Relaxed structures: Sb(0001) on TiC(110) (rock salt structure)

The metal film is strained to fit the substrate, and the learned potential PET-MAD placed it. DFT then relaxed the substrate's upper half and the film's two nearest planes, with the rest of the film rigid.

The strained film alone (36 Sb atoms), relaxed in r2SCAN+rVV10:
36
Lattice="0 4.3209 0 -21.3872 0 0 0 0 31.358" pbc="T T F"
Sb -15.24 0.9 14.837
Sb -6.151 0.234 16.527
Sb -20.318 0.329 16.503
Sb -9.771 2.356 16.549
Sb -2.545 2.398 16.532
Sb -13.79 0.265 17.179
Sb -16.692 0.699 17.163
Sb -19.047 2.49 17.975
Sb -8.558 0.198 18.084
Sb -1.366 0.236 18.074
Sb -4.976 2.399 18.073
Sb -12.093 2.364 18.21
Sb -18.135 0.259 20.514
Sb -11.006 0.259 20.514
Sb -3.877 0.259 20.514
Sb -14.571 2.42 20.514
Sb -7.442 2.42 20.514
Sb -0.312 2.42 20.514
Sb -20.512 0.259 22.024
Sb -13.382 0.259 22.024
Sb -6.253 0.259 22.024
Sb -16.947 2.419 22.024
Sb -9.818 2.419 22.024
Sb -2.689 2.419 22.024
Sb -15.759 0.259 24.295
Sb -8.63 0.259 24.295
Sb -1.501 0.259 24.295
Sb -19.323 2.419 24.295
Sb -12.194 2.419 24.295
Sb -5.065 2.419 24.295
Sb -18.135 0.259 25.805
Sb -11.006 0.259 25.805
Sb -3.877 0.259 25.805
Sb -14.571 2.42 25.805
Sb -7.442 2.42 25.805
Sb -0.312 2.42 25.805

The substrate's slab alone (42 C and 42 Ti atoms), relaxed in r2SCAN+rVV10:
84
Lattice="0 4.3209 0 -21.3872 0 0 0 0 31.358" pbc="T T F"
C -18.333 2.162 5.5
C -15.278 2.162 5.5
C -12.222 2.162 5.5
C -9.167 2.162 5.5
C -6.112 2.162 5.5
C -3.056 2.162 5.5
C -0.001 2.162 5.5
Ti -18.331 0 5.62
Ti -15.276 0 5.62
Ti -12.22 0 5.62
Ti -9.165 0 5.62
Ti -6.11 0 5.62
Ti -3.055 0 5.62
Ti 0.001 0 5.62
C -19.859 0.001 6.951
C -16.804 0.001 6.951
C -13.749 0.001 6.951
C -10.693 0.001 6.951
C -7.638 0.001 6.951
C -4.583 0.001 6.951
C -1.527 0.001 6.951
Ti -19.86 2.16 6.975
Ti -16.805 2.16 6.975
Ti -13.749 2.16 6.975
Ti -10.694 2.16 6.975
Ti -7.638 2.16 6.975
Ti -4.583 2.16 6.975
Ti -1.528 2.16 6.975
Ti -18.332 0 8.559
Ti -15.277 0 8.559
Ti -12.221 0 8.559
Ti -9.166 0 8.559
Ti -6.111 0 8.559
Ti -3.055 0 8.559
Ti 0 0 8.559
C -18.332 2.16 8.559
C -15.277 2.16 8.559
C -12.221 2.16 8.559
C -9.166 2.16 8.559
C -6.111 2.16 8.559
C -3.055 2.16 8.559
C 0 2.16 8.559
C -19.859 0 10.031
C -16.804 0 10.031
C -13.749 0 10.031
C -10.693 0 10.031
C -7.638 0 10.031
C -4.583 0 10.031
C -1.527 0 10.031
Ti -19.86 2.16 10.004
Ti -16.804 2.16 10.004
Ti -13.749 2.16 10.004
Ti -10.694 2.16 10.004
Ti -7.638 2.16 10.004
Ti -4.583 2.16 10.004
Ti -1.528 2.16 10.004
Ti -18.332 0 11.625
Ti -15.277 0 11.625
Ti -12.221 0 11.625
Ti -9.166 0 11.625
Ti -6.111 0 11.625
Ti -3.055 0 11.625
Ti 0 0 11.625
C -18.332 2.16 11.637
C -15.276 2.16 11.637
C -12.221 2.16 11.637
C -9.166 2.16 11.637
C -6.111 2.16 11.637
C -3.055 2.16 11.637
C 0 2.16 11.637
Ti -19.86 2.16 12.959
Ti -16.804 2.16 12.959
Ti -13.749 2.16 12.959
Ti -10.694 2.16 12.959
Ti -7.638 2.16 12.959
Ti -4.583 2.16 12.959
Ti -1.528 2.16 12.959
C -19.859 0 13.085
C -16.804 0 13.085
C -13.749 0 13.085
C -10.693 0 13.085
C -7.638 0 13.085
C -4.583 0 13.085
C -1.528 0 13.085

The strained film alone (36 Sb atoms), relaxed in r2SCAN+rVV10:
36
Lattice="0 4.3209 0 -21.3872 0 0 0 0 31.358" pbc="T T F"
Sb -19.734 0.802 15.109
Sb -12.605 0.802 15.109
Sb -5.476 0.802 15.109
Sb -16.169 2.963 15.11
Sb -9.04 2.963 15.11
Sb -1.911 2.963 15.109
Sb -15.012 0.802 16.662
Sb -7.883 0.802 16.662
Sb -0.754 0.802 16.662
Sb -18.577 2.963 16.662
Sb -11.448 2.963 16.662
Sb -4.319 2.963 16.662
Sb -17.476 0.802 19.083
Sb -10.347 0.802 19.083
Sb -3.218 0.802 19.083
Sb -21.041 2.962 19.083
Sb -13.912 2.962 19.083
Sb -6.782 2.962 19.083
Sb -19.852 0.802 20.594
Sb -12.723 0.802 20.594
Sb -5.594 0.802 20.594
Sb -16.288 2.962 20.594
Sb -9.159 2.962 20.594
Sb -2.03 2.962 20.594
Sb -15.1 0.802 22.865
Sb -7.971 0.802 22.865
Sb -0.842 0.802 22.865
Sb -18.664 2.962 22.865
Sb -11.535 2.962 22.865
Sb -4.406 2.962 22.865
Sb -17.476 0.802 24.375
Sb -10.347 0.802 24.375
Sb -3.218 0.802 24.375
Sb -21.041 2.962 24.375
Sb -13.912 2.962 24.375
Sb -6.782 2.962 24.375
